Relaxed surfaces of Pb2Sr3Ca3O8 (R3m)

Miller indices refer to the conventional cell with roughly a = 7.2 Å, c = 17.4 Å. A slab's termination, or an adsorbate's site, needn't be the most stable one. Unless it was free, the lattice is the bulk crystal's, which may come from another functional.

A (01-12) slab (9 Ca, 24 O, 6 Pb and 9 Sr atoms), relaxed in r2SCAN with the first 16 atoms held:
48
Lattice="7.1261 0 0 0 7.164 0 0 0 28.1283" pbc="T T F"
Pb 0.058 0 12.823
Ca 3.671 0 12.802
O 2.042 1.895 12.752
Sr 0.106 3.582 12.799
Pb 3.686 3.582 12.776
O 2.042 5.269 12.752
O 5.507 1.613 12.874
O 5.507 5.551 12.874
O 0.003 0 15.15
O 3.738 3.582 15.131
O 3.716 0 15.294
Sr 1.899 1.799 15.315
Ca 5.461 1.781 15.313
Sr 1.899 5.365 15.315
Ca 5.461 5.383 15.313
O 0.039 3.582 15.376
Pb 0.001 0 7.627
Sr 3.579 0 7.717
Pb 3.488 3.582 7.663
O 5.561 1.689 7.891
Ca 0.095 3.582 7.922
O 5.561 5.475 7.891
O 1.892 1.957 7.99
O 1.892 5.207 7.99
O 0.189 0 10.012
O 3.598 3.582 10.013
Ca 1.87 1.779 10.243
Sr 5.415 1.775 10.249
Ca 1.87 5.385 10.243
Sr 5.415 5.389 10.249
O 0.131 3.582 10.314
O 3.562 0 10.366
Pb 0.131 0 17.83
Sr 3.705 0 17.806
Ca 0.129 3.582 17.816
O 5.648 1.676 17.855
O 1.997 1.987 17.92
Pb 3.674 3.582 17.881
O 1.997 5.177 17.92
O 5.648 5.488 17.855
O 3.61 0 20.249
Ca 1.904 1.815 20.218
O 0.181 3.582 20.181
Ca 1.904 5.349 20.218
O 0.201 0 20.323
Sr 5.492 1.789 20.347
O 3.596 3.582 20.349
Sr 5.492 5.376 20.347

A (11-20) slab (9 Ca, 24 O, 6 Pb and 9 Sr atoms), relaxed in r2SCAN:
48
Lattice="7.1261 0 0 -0.0761 10.1044 0 0 0 26.1307" pbc="T T F"
Sr 5.384 2.562 7.863
O 5.309 10.014 7.92
O 5.415 5.136 7.973
Ca 5.369 7.542 8.067
Pb 3.573 0.02 9.275
Pb 3.536 5.134 9.259
O 3.682 2.329 9.515
O 7.004 2.582 9.635
O 3.741 7.404 9.567
Sr 7.031 10.096 9.572
Ca 6.921 5.045 9.692
O 6.882 7.518 9.687
O 4.965 5.04 11.002
O 4.902 10.004 11.045
Ca 1.741 2.517 11.217
Sr 1.739 7.551 11.17
Sr 5.252 2.478 11.345
O 1.495 4.972 11.403
Ca 5.227 7.597 11.352
O 1.67 0.037 11.469
Pb 0.071 0.04 13.065
O 0.146 2.323 13.065
O 3.408 2.46 13.065
Sr 3.441 5.032 13.065
Pb 7.054 5.034 13.065
O 7.029 7.343 13.065
O 3.539 7.62 13.065
Ca 3.389 10.083 13.065
O 1.67 0.037 14.662
O 1.495 4.972 14.728
Sr 5.252 2.478 14.786
Ca 5.227 7.597 14.778
Ca 1.741 2.517 14.914
Sr 1.739 7.551 14.961
O 4.965 5.04 15.128
O 4.902 10.004 15.085
Ca 6.921 5.045 16.439
O 6.882 7.518 16.444
O 7.004 2.582 16.495
O 3.682 2.329 16.616
O 3.741 7.404 16.563
Sr 7.031 10.096 16.559
Pb 3.573 0.02 16.856
Pb 3.536 5.134 16.872
Ca 5.369 7.542 18.064
O 5.415 5.136 18.157
O 5.309 10.014 18.211
Sr 5.384 2.562 18.268

A (01-12) slab (9 Ca, 24 O, 6 Pb and 9 Sr atoms), relaxed in r2SCAN with the first 16 atoms held:
48
Lattice="7.1261 0 0 0 7.164 0 0 0 28.2993" pbc="T T F"
O 0.003 0 12.771
O 3.738 3.582 12.752
O 3.716 0 12.915
Sr 1.899 1.799 12.935
Ca 5.461 1.781 12.934
Sr 1.899 5.365 12.935
Ca 5.461 5.383 12.934
O 0.039 3.582 12.997
Pb 0.161 0 15.449
O 5.643 1.687 15.425
O 5.643 5.477 15.425
Sr 3.707 0 15.472
O 1.982 1.969 15.547
Ca 0.146 3.582 15.475
Pb 3.659 3.582 15.496
O 1.982 5.195 15.547
O 3.509 3.582 7.734
O 0.129 0 7.755
Sr 5.417 1.779 7.843
Sr 5.417 5.385 7.843
Ca 1.876 1.788 7.998
O 0.117 3.582 8.014
Ca 1.876 5.376 7.998
O 3.566 0 8.087
Pb 0.059 0 10.341
Pb 3.678 3.582 10.304
Ca 3.695 0 10.41
O 5.509 1.613 10.432
O 2.042 1.898 10.368
Sr 0.078 3.582 10.427
O 2.042 5.266 10.368
O 5.509 5.551 10.432
O 0.17 3.582 17.936
O 3.593 0 17.981
Ca 1.889 1.804 18
Sr 5.477 1.788 17.971
Ca 1.889 5.36 18
Sr 5.477 5.376 17.971
O 0.218 0 18.136
O 3.64 3.582 18.126
Ca 3.617 0 20.319
O 5.517 1.6 20.349
O 2.038 1.894 20.263
O 2.038 5.27 20.263
O 5.517 5.564 20.349
Sr 0.111 3.582 20.502
Pb 7.111 0 20.616
Pb 3.567 3.582 20.554

A (12-32) slab (15 Ca, 40 O, 10 Pb and 15 Sr atoms), relaxed in r2SCAN with the first 32 atoms held:
80
Lattice="10.1047 0 0 -4.9718 11.273 0 0 0 27.8388" pbc="T T F"
Sr -0.01 3.443 12.219
O 2.566 3.361 12.246
Ca 5.044 3.445 12.218
O 7.537 3.47 12.21
Sr -2.507 9.075 12.229
Ca 2.544 9.075 12.231
O 5.036 9.259 12.268
O 0.105 9.189 12.369
O 5.131 5.698 13.165
O -0.043 5.815 13.203
O 2.295 0.113 13.335
Pb 10.045 0.081 13.345
Sr 2.518 5.692 13.346
Ca 7.569 5.69 13.344
Pb 5.038 0.019 13.366
O 2.393 11.223 13.389
Ca 2.49 2.319 14.496
Sr 7.544 2.318 14.493
O 4.983 2.503 14.533
O -2.459 7.877 14.511
Ca 0.019 7.962 14.482
O 2.512 7.987 14.474
Sr 5.069 7.96 14.483
O 0.052 2.432 14.634
O 0.105 10.214 15.429
O 5.036 10.331 15.467
Pb 0.013 4.536 15.63
Pb 5.019 4.598 15.61
O 7.375 4.63 15.599
Sr -2.507 10.208 15.61
Ca 2.544 10.207 15.608
O 2.339 4.467 15.654
Sr 7.608 0.079 7.894
O 0.083 0.033 8.033
O 4.967 0.093 7.954
Ca 2.478 0.127 8.106
Pb 0.068 2.262 8.697
Pb 5.082 2.282 8.688
O 2.361 2.165 9.034
O 7.406 2.248 8.963
Sr 2.573 4.518 9.937
Sr 0.046 10.213 10.026
Ca 7.564 4.462 10.104
O 2.644 10.313 10.077
O -2.521 10.426 10.12
Ca 5.113 10.376 10.099
O -0.062 4.648 10.157
O 5.144 4.579 10.24
O -0.006 1.342 10.804
O 4.956 1.398 10.836
Pb 0.049 6.737 10.963
Pb 5.206 6.685 10.973
Sr 7.523 1.209 11.147
Ca 2.531 1.245 11.158
O 2.324 6.698 11.222
O -2.663 6.558 11.268
Ca -0.004 1.231 16.62
O 7.604 1.2 16.611
O 2.461 1.336 16.577
Ca -2.491 6.832 16.646
Sr 4.997 1.172 16.724
Sr 2.51 6.853 16.672
O -0.072 7.166 16.856
O 5.075 7.15 16.913
O 0.049 3.34 17.748
Ca 2.504 3.426 17.7
Sr 7.544 3.388 17.823
O 4.979 3.478 17.773
O -2.662 8.766 17.887
O 2.357 8.866 17.956
Pb 0.055 9.075 18.104
Pb 5.184 9.07 18.109
Ca 5.056 5.686 18.749
O 2.593 5.612 18.843
O 7.537 5.679 18.769
Sr 0.01 5.599 18.88
Ca -2.537 7.659 19.812
O 5.165 7.64 19.924
O -0.077 7.73 19.956
Sr 2.589 7.742 20.019

A (10-14) slab (9 Ca, 24 O, 6 Pb and 9 Sr atoms), relaxed in r2SCAN with the first 24 atoms held:
48
Lattice="7.164 0 0 0 10.1047 0 0 0 26.2268" pbc="T T F"
Pb 0 4.912 11.297
Ca 3.582 4.937 11.312
O 0 7.267 11.263
O 3.582 7.43 11.286
Sr 3.582 9.987 11.314
O 0 2.232 11.435
O 3.582 2.459 11.401
Pb 0 10.01 11.362
O 1.687 4.875 12.941
O 5.477 4.875 12.941
O 1.613 10.049 13.04
O 5.551 10.049 13.04
Ca 1.781 2.383 13.104
Ca 5.383 2.383 13.104
Sr 1.783 7.437 13.103
Sr 5.381 7.437 13.103
O 3.582 2.188 14.826
O 0 2.351 14.848
Sr 0 4.908 14.877
Pb 3.582 4.931 14.925
Pb 3.582 9.937 14.86
Ca 0 9.963 14.875
O 3.582 7.257 14.998
O 0 7.484 14.964
Pb 3.582 9.99 7.81
Pb 3.582 5.126 7.862
O 3.582 2.13 8.124
O 3.582 7.307 8.212
Sr 1.828 2.438 9.518
Sr 5.336 2.438 9.518
O 2.005 9.865 9.5
O 5.159 9.865 9.5
O 2.061 4.992 9.569
O 5.103 4.992 9.569
Ca 1.911 7.459 9.603
Ca 5.253 7.459 9.603
Sr 1.842 2.362 16.607
Sr 5.322 2.362 16.607
Ca 1.899 7.429 16.57
Ca 5.265 7.429 16.57
O 1.865 9.893 16.621
O 5.299 9.893 16.621
O 1.898 4.997 16.662
O 5.266 4.997 16.662
O 3.582 7.387 18.099
O 3.582 2.497 18.201
Ca 3.582 4.975 18.161
Sr 3.582 9.883 18.31
